Relaxed structures: Al3Hf on amorphous HfO2

The learned potential PET-MAD made the oxide and the electrode by melting and quenching. DFT then relaxed the atoms toward forces of 0.1 eV/Å.

A periodic stack of oxide and electrode (Al50Hf59O84), relaxed in r2SCAN:
193
Lattice="10.5 0 0 0 10.5 0 0 0 26.2107" pbc="T T T"
O 6.307 5.604 0.024
Hf 8.33 6.085 0.041
O 6.981 1.527 0.088
O 4.146 4.224 0.129
O 9.864 0.861 0.173
Hf 3.116 2.506 0.353
O 1.635 6.523 0.404
Hf 6.405 3.556 0.723
O 8.367 4.143 0.818
Hf 5.514 0.396 0.928
O 4.334 9.222 0.96
O 3.979 6.803 1.24
Hf 5.839 7.554 1.194
O 1.664 9.096 1.19
O 7.039 9.55 1.233
O 9.881 6.075 1.319
O 9.656 8.88 1.39
O 4.87 2.326 1.626
O 2.469 1 1.74
Hf 0.267 0.124 1.805
Hf 0.031 4.228 1.763
O 2.174 3.636 1.863
O 7.589 6.773 1.978
Hf 0.628 7.431 2.162
O 5.632 4.838 2.313
Hf 3.601 5.19 2.391
O 0.033 2.215 2.476
O 7.153 2.803 2.7
O 8.946 0.233 2.867
O 5.268 0.271 2.903
Hf 8.069 8.772 2.885
Hf 3.349 9.807 3.001
O 1.122 5.515 3.116
O 5.893 8.181 3.142
O 2.288 8.021 3.341
Hf 2.084 2.239 3.49
Hf 7.303 5.115 3.496
Hf 5.438 2.27 3.724
O 9.194 4.19 3.697
O 9.689 7.759 3.697
O 1.235 0.058 3.752
Hf 8.769 2.013 3.777
O 3.692 3.57 3.913
O 4.023 6.131 4.095
O 3.537 1.081 4.296
O 7.384 6.674 4.662
O 6.061 4.169 4.83
O 7.713 9.25 4.819
O 6.964 1.492 4.885
O 0.956 2.895 4.912
O 4.005 9.104 4.912
Hf 0.464 4.734 5.278
Hf 2.71 7.453 5.258
Hf 5.943 8.123 5.281
O 9.486 1.13 5.43
Hf 4.303 4.701 5.711
O 2.232 5.511 5.735
Hf 9.076 7.67 5.725
O 0.82 8.2 5.659
Hf 0.511 10.24 5.696
O 9.454 5.729 6.204
Hf 4.204 0.562 6.283
Hf 7.792 0.307 6.439
O 4.127 2.66 6.443
O 4.603 6.815 6.371
O 5.871 9.909 6.495
O 2.209 0.117 6.604
O 9.408 9.48 6.701
O 7.375 7.741 6.886
Hf 8.93 4.561 7.923
Al 1.284 4.292 8.117
Al 3.964 7.288 8.068
Al 2.653 9.523 8.09
Al 3.883 2.938 8.283
Al 6.866 2.216 8.458
Al 7.481 8.178 8.613
Al 5.971 4.745 8.897
Al 10 2.193 8.998
Hf 5.443 10.218 8.973
Al 1.283 7.134 9.192
Al 8.487 10.369 9.575
Al 0.601 10.126 9.776
Hf 3.435 5.397 10.141
Al 7.99 6.119 10.074
Al 5.529 7.358 10.133
Al 2.949 0.657 10.177
Al 2.035 3.023 10.311
Al 7.931 3.47 10.512
Hf 10.44 4.892 10.594
Al 3.168 8.508 10.601
Hf 4.848 2.682 10.909
Hf 9.714 8.043 10.975
Al 7.025 1.044 11.438
Al 7.051 8.851 11.738
Al 10.415 2.075 11.788
Al 5.995 5.066 11.903
Al 1.714 6.766 12.009
Al 4.442 10.377 12.197
Hf 1.377 9.766 12.543
Al 2.569 1.904 12.691
Al 8.545 5.843 12.674
Al 3.58 4.646 12.846
Hf 4.636 7.494 12.819
Al 9.138 10.302 12.954
Hf 8.076 3.073 13.24
Hf 0.697 4.663 13.808
Al 10.263 7.543 13.831
Al 5.228 2.581 13.998
Hf 6.538 0.093 14.142
Al 7.389 7.839 14.258
Al 2.414 7.961 14.435
Hf 0.194 1.757 14.531
Hf 3.368 0.191 14.94
Hf 6.071 5.404 14.892
Al 2.698 3.066 15.034
Al 0.599 9.631 15.233
Al 3.35 5.669 15.291
Hf 8.935 5.373 15.457
Al 4.942 8.363 15.606
Al 7.267 2.936 15.87
Al 0.955 6.48 16.143
Al 8.45 0.592 16.299
Al 9.04 8.383 16.427
Al 5.672 0.949 16.706
Al 4.744 3.68 16.718
Al 0.71 3.423 16.837
Al 6.714 7.304 17.092
Al 2.597 8.829 17.051
Al 3.059 1.826 17.443
Hf 0.491 0.513 17.588
Al 7.291 4.951 17.746
Al 10.018 5.28 18.179
Al 0.422 8.315 18.251
Al 6.046 9.721 18.528
Hf 8.79 2.607 18.564
O 7.073 3.772 19.145
O 2.646 1.494 19.251
O 10.469 6.846 19.266
Al 9.038 10.46 19.47
Hf 8.193 7.105 19.599
Hf 1.139 2.959 19.714
O 7.539 9.178 19.686
O 5.242 10.412 20.113
O 1.772 4.779 20.367
O 9.889 2.709 20.616
O 6.646 6.352 20.553
O 4.453 3.336 20.652
Hf 3.894 1.333 20.836
Hf 6.175 4.471 20.832
Hf 0.854 6.478 21.142
O 9.023 0.052 21.361
O 9.246 6.406 21.402
Hf 6.725 9.87 21.464
O 2.888 6.607 21.714
O 2.262 2.476 21.789
O 2.907 10.24 21.86
Hf 8.705 2.021 22.046
O 7.637 3.838 21.987
Hf 3.066 4.402 21.992
O 0.913 8.344 22.09
O 6.768 1.187 22.254
O 5.224 8.726 22.448
O 4.977 4.952 22.546
Hf 3.097 8.358 22.706
O 7.92 8.69 22.677
O 0.654 5.32 22.781
Hf 9.96 9.482 22.876
O 4.429 1.609 22.967
Hf 8.884 5.226 22.965
O 0.5 0.713 23.348
O 9.584 3.328 23.467
Hf 2.678 0.854 23.611
O 7.159 6.045 23.776
Hf 6.479 7.968 23.938
O 8.503 1.059 24.139
O 2.935 4.589 24.063
Hf 6.115 1.478 24.22
O 2.131 7.268 24.276
O 2.954 9.565 24.448
Hf 4.991 5.122 24.585
O 9.665 5.953 24.737
O 9.674 9.044 24.734
Hf 10.316 2.07 24.833
O 6.17 3.432 24.78
Hf 1.204 5.546 24.79
O 4.719 7.24 24.835
O 6.423 9.979 24.783
O 1.847 1.928 25.113
O 4.378 1.242 25.515
O 7.439 7.89 25.765
Hf 8.331 10.011 25.786
O 0.463 3.847 25.977
Hf 2.891 8.061 26.032

A periodic stack of oxide and electrode (Al50Hf59O84), relaxed in r2SCAN:
193
Lattice="10.5 0 0 0 10.5 0 0 0 26.3092" pbc="T T T"
O 4.511 9.32 0.046
O 2.751 1.367 0.099
O 5.325 3.785 0.105
Hf 1.056 0.17 0.342
O 9.396 0.4 0.388
Hf 4.273 5.594 0.52
O 7.503 5.462 0.558
O 2.855 7.163 0.568
O 9.08 7.394 0.622
O 7.147 9.081 0.627
Hf 7.696 3.537 0.654
O 5.443 1.406 1.186
Hf 0.661 7.237 1.152
Hf 3.645 2.749 1.284
O 9.645 3.049 1.356
O 5.335 7.059 1.501
Hf 7.332 7.316 1.699
O 1.669 3.224 1.943
O 2.091 9.183 1.905
Hf 4.047 8.619 1.984
O 0.717 0.648 2.286
O 4.197 4.628 2.296
Hf 9.33 1.303 2.389
O 7.421 2.874 2.536
O 0.568 5.794 2.668
O 10.216 8.276 2.756
O 7.71 0.295 2.971
Hf 5.962 1.455 3.148
O 4.816 10.129 3.059
O 4.047 2.281 3.229
O 6.911 8.243 3.433
O 7.889 5.862 3.452
Hf 0.866 3.896 3.694
Hf 1.134 9.59 3.698
O 3.615 8.048 3.89
O 9.571 2.595 3.993
Hf 9.981 6.808 4.205
Hf 4.291 4.091 4.277
O 9.9 0 4.385
Hf 8.088 4.007 4.492
O 6.146 3.192 4.618
O 2.419 4.894 4.564
Hf 7.867 9.679 4.742
O 9.968 4.911 4.879
O 4.854 5.952 4.932
O 1.149 7.739 4.869
O 2.523 10.495 4.91
O 6.173 0.591 5.021
Hf 6.701 6.852 5.063
Hf 4.448 9.69 5.094
O 1.241 2.527 5.21
O 8.645 7.84 5.274
Hf 2.895 6.76 5.351
O 6.164 8.701 5.836
Hf 9.852 1.535 5.91
O 4.04 2.953 5.981
O 7.401 5.217 6.023
O 8.159 2.771 6.248
Hf 2.567 1.561 6.405
O 3.59 8.316 6.434
O 8.475 0.054 6.47
Hf 5.887 2.119 6.542
O 4.405 0.522 6.763
O 0.798 0.805 7.082
Al 6.299 8.259 7.728
Al 7.146 5.623 7.797
Al 8.546 3.047 8.196
Al 2.781 5.104 8.34
Hf 3.135 7.879 8.344
Hf 8.001 0.135 8.499
Al 5.108 0.007 8.56
Al 0.315 6.397 8.646
Al 0.246 1.432 8.783
Al 0.391 9.13 9.033
Al 3.05 2.471 9.141
Al 5.777 3.405 9.239
Al 8.373 7.975 9.353
Al 2.735 10.313 9.659
Al 5.098 5.962 9.902
Al 0.751 4.016 10.007
Hf 8.57 5.217 10.199
Al 7.735 2.14 10.623
Al 2.32 6.598 10.667
Al 4.541 8.593 10.76
Al 10.281 7.576 11.173
Al 7.123 9.824 11.168
Hf 4.882 1.177 11.251
Al 9.85 10.459 11.316
Al 1.692 1.531 11.384
Hf 3.343 3.97 11.523
Al 6.769 7.132 11.704
Al 9.582 3.292 12.097
Hf 6.218 4.131 12.161
Hf 2.097 9.132 12.299
Hf 0.869 5.584 12.697
Al 4.062 6.554 12.733
Al 8.545 5.619 13.127
Hf 7.993 1.092 13.335
Hf 8.795 8.565 13.365
Hf 5.242 9.334 13.38
Al 3.1 1.07 13.606
Al 1.601 3.16 13.64
Al 0.223 0.636 14.085
Al 5.469 1.923 14.198
Al 6.33 6.784 14.363
Al 0.833 7.809 14.564
Hf 4.048 4.34 14.657
Hf 9.63 3.403 14.879
Al 6.958 4.14 14.939
Al 1.401 5.343 15.372
Al 7.227 9.28 15.448
Al 2.233 9.796 15.421
Hf 3.578 7.288 15.5
Hf 9.087 6.428 15.753
Al 7.553 1.648 16.102
Hf 2.299 2.225 16.25
Al 9.766 9.342 16.291
Al 4.788 9.806 16.297
Al 10.02 1.671 17.018
Al 5.193 3.179 16.983
Al 6.038 6.01 17
Al 8.119 4.104 17.421
Al 0.26 4.388 17.37
Al 3.153 5.147 17.45
Hf 1.174 7.52 17.509
Al 1.326 0.028 17.942
Al 6.982 10.259 17.878
Al 8.101 7.819 17.974
Al 4.298 0.982 18.226
Al 4.284 7.858 18.189
Al 6.965 2.297 18.815
O 3.309 5.149 19.365
O 0.899 7.169 19.576
O 8.506 7.626 19.73
O 1.21 0.388 19.772
Hf 1.28 5.2 19.85
O 3.918 0.495 19.954
O 4.34 8.098 19.957
Hf 0.438 9.069 20.305
O 1.155 3.224 20.526
O 6.571 3.285 20.501
Hf 4.929 4.754 20.493
Hf 7.551 9.335 20.597
O 9.765 4.86 20.817
O 9.272 10.081 20.844
Hf 2.302 1.659 20.86
O 3.991 3.035 20.923
Hf 5.433 1.569 21.131
Hf 8.85 6.572 21.419
O 6.869 5.586 21.466
Hf 4 9.302 21.451
O 5.927 10.141 21.486
O 1.94 9.194 21.773
O 10.322 7.814 21.906
O 1.744 5.254 21.96
O 7.362 7.92 22.124
O 4.417 5.584 22.247
Hf 7.624 3.821 22.282
O 3.673 0.795 22.356
Hf 0.314 3.742 22.39
O 1.42 1.94 22.693
O 6.42 2.265 22.817
O 9.151 2.533 22.878
O 9.053 5.239 23.133
Hf 6.075 6.707 23.218
O 4.63 8.319 23.208
Hf 0.705 8.64 23.532
Hf 2.804 5.256 23.63
O 3.666 3.313 23.936
O 6.621 4.631 23.891
O 2.049 7.162 24.084
O 10.006 10.19 24.109
Hf 2.774 1.382 24.156
O 1.12 4.21 24.207
O 9.724 7.543 24.366
Hf 5.538 2.984 24.52
O 2.32 9.862 24.544
Hf 9.079 1.448 24.633
O 4.799 1.076 24.746
O 7.588 10.373 24.676
O 4.46 6.275 24.836
O 7.27 7.188 24.773
Hf 3.552 8.212 24.949
Hf 8.848 5.863 25.134
O 0.582 1.801 25.343
O 9.112 3.742 25.4
O 7.211 2.079 25.602
Hf 8.8 8.968 25.55
Hf 6.072 0.15 26.033
O 0.509 8.823 26.119
O 0.191 5.677 26.241
Hf 0.705 3.737 26.301
O 2.749 4.342 26.299

A periodic stack of oxide and electrode (Al50Hf59O84), relaxed in r2SCAN:
193
Lattice="10.5 0 0 0 10.5 0 0 0 26.8479" pbc="T T T"
Hf 8.166 4.354 0.007
Hf 8.74 8.732 0.035
Hf 3.047 4.025 0.079
Hf 5.527 6.415 0.229
O 1.808 10.308 0.489
O 4.35 10.47 0.553
O 6.917 8.288 0.657
O 9.802 7.175 0.886
O 1.908 7.561 0.915
O 1.336 4.784 0.962
O 6.947 0.682 1.057
O 4.853 2.963 1.053
O 4.453 8.093 1.216
O 6.987 5.365 1.278
O 3.93 5.63 1.345
O 2.339 2.423 1.502
O 10.301 1.684 1.581
O 9.293 4.254 1.651
O 9.525 9.575 1.707
Hf 5.822 9.576 2.044
Hf 2.844 0.598 2.188
Hf 0.622 3.462 2.298
Hf 8.581 0.877 2.426
Hf 0.108 7.926 2.618
Hf 3.305 7.146 2.653
O 4.783 0.755 2.842
O 7.477 2.585 2.92
Hf 5.505 2.748 2.967
O 1.986 9.212 3.013
Hf 8.144 4.794 3.344
O 1.43 6.54 3.327
O 7.334 10.028 3.379
O 9.13 6.636 3.473
O 4.93 8.432 3.601
O 6.1 4.632 3.663
O 1.912 3.681 3.868
O 2.388 1.023 4.084
O 9.743 3.612 4.082
O 3.73 5.995 4.216
O 9.381 0.89 4.322
O 10.282 8.732 4.518
O 4.597 2.781 4.733
Hf 1.918 5.332 4.946
Hf 1.511 9.879 5.008
O 7.959 5.398 5.411
O 7.363 8.276 5.408
Hf 7.99 10.192 5.376
Hf 5.159 4.983 5.46
Hf 9.051 7.178 5.512
Hf 5.119 8.59 5.61
Hf 2.743 2.462 5.666
O 3.117 9.039 5.677
Hf 9.937 2.395 5.751
O 0.404 6.287 5.947
O 6.055 10.484 6.004
O 1.043 1.152 6.08
O 3.335 4.438 6.171
O 0.972 3.718 6.263
O 5.288 6.768 6.258
O 8.144 1.518 6.511
O 6.381 3.791 6.705
O 3.949 1.647 7.111
Hf 6.018 1.807 7.052
Al 7.94 4.691 7.142
Hf 0.249 5.147 7.642
Al 9.546 9.213 7.868
Al 8.611 1.015 8.449
Al 0.99 7.808 8.934
Al 3.92 1.231 8.959
Al 8.594 6.916 8.96
Al 3.703 8.83 9.035
Al 2.664 5.845 9.283
Al 9.24 3.39 9.374
Hf 1.137 0.195 9.516
Al 1.74 3.375 9.511
Al 4.531 3.964 9.912
Hf 6.742 9.521 9.9
Al 7.068 4.988 9.986
Hf 6.67 2.057 10.1
Al 5.055 6.915 10.463
Hf 0.022 5.665 10.833
Al 9.774 8.81 10.775
Al 8.851 0.857 11.407
Al 3.832 10.225 11.364
Al 2.595 1.899 11.498
Hf 2.326 7.718 11.566
Al 0.243 2.943 11.72
Hf 7.729 7.131 11.873
Hf 2.677 4.659 12.024
Al 8.276 3.968 12.148
Al 4.949 2.526 12.168
Al 6.287 0.237 12.428
Hf 0.831 0.066 12.561
Hf 5.698 5.236 12.828
Hf 5.017 8.26 12.999
Al 0.021 7.819 13.079
Hf 0.299 5.109 13.82
Al 9.517 1.945 13.875
Hf 8.571 9.713 13.909
Al 1.594 2.571 13.97
Al 3.134 6.314 14.144
Al 2.405 8.806 14.222
Hf 6.784 2.402 14.32
Al 4.174 3.509 14.294
Hf 3.724 0.752 14.354
Al 8.083 5.008 14.585
Al 6.896 7.369 14.748
Al 6.111 10.081 15.046
Al 0.745 0.228 15.279
Al 9.468 7.303 15.362
Al 5.566 5.081 15.846
Hf 2.378 4.328 16.063
Hf 4.436 7.93 16.167
Al 1.585 7.106 16.323
Al 8.517 0.947 16.355
Al 0.138 2.653 16.513
Al 5.013 2.451 16.642
Al 10.271 5.158 16.935
Al 7.739 8.958 16.914
Al 7.886 3.481 17.002
Al 2.56 1.175 17.242
Al 0.038 9.408 17.341
Al 5.078 10.38 17.514
Al 6.616 6.691 17.833
Al 3.779 5.948 18.019
Al 2.804 8.957 18.145
Al 9.361 7.143 18.254
Al 3.372 3.468 18.482
Al 6.934 1.546 18.586
Al 6.042 4.25 18.777
O 10.197 7.299 19.846
O 2.777 8.824 20.048
O 0.92 0.68 20.223
O 3.239 3.065 20.25
Hf 0.681 9.093 20.173
O 6.993 1.767 20.443
O 4.603 0.148 20.484
Hf 2.825 1.113 20.553
O 6.275 4.315 20.621
O 6.775 8.299 20.827
O 8.844 5.086 20.887
Hf 4.674 8.607 20.947
O 9.547 2.395 20.959
Hf 7.068 6.242 21.025
O 4.925 6.581 21.072
Hf 3.776 4.88 21.174
O 9.601 9.786 21.229
O 1.918 5.433 21.266
Hf 0.105 6.163 21.523
Hf 8.039 3.397 21.655
Hf 5.674 1.303 21.852
Hf 10.385 1.123 22.091
O 0.973 7.985 22.122
O 8.711 7.23 22.249
O 1.97 0.154 22.339
Hf 8.021 9.126 22.26
O 3.84 1.769 22.415
O 6.109 10.012 22.511
O 3.949 8.547 22.818
O 4.333 4.498 23.003
O 7.112 5.218 22.992
O 1.16 2.546 23.125
O 8.703 0.392 23.194
O 6.588 2.524 23.2
O 10.226 5.45 23.378
O 9.053 2.985 23.488
Hf 2.017 8.981 23.518
Hf 2.676 1.492 24.11
O 7.243 8.219 24.064
Hf 8.498 6.426 24.201
Hf 5.715 4.208 24.327
Hf 5.432 9.179 24.328
Hf 0.29 3.783 24.547
O 1.032 0.149 24.628
Hf 8.144 1.55 24.741
O 3.543 10.119 24.794
O 6.362 0.343 25.117
O 4.249 2.442 25.216
O 1.884 7.904 25.227
O 9.645 7.73 25.301
O 1.781 5.014 25.384
O 7.037 5.68 25.533
O 4.776 7.846 25.633
O 1.682 2.476 25.717
O 9.588 5.204 25.738
O 9.597 2.607 25.88
O 6.94 2.944 25.881
O 4.625 4.977 25.886
O 9.104 0.095 26.013
Hf 0.751 6.528 26.352
Hf 0.414 0.989 26.469
Hf 5.47 1.5 26.607
Hf 3.122 8.852 26.615
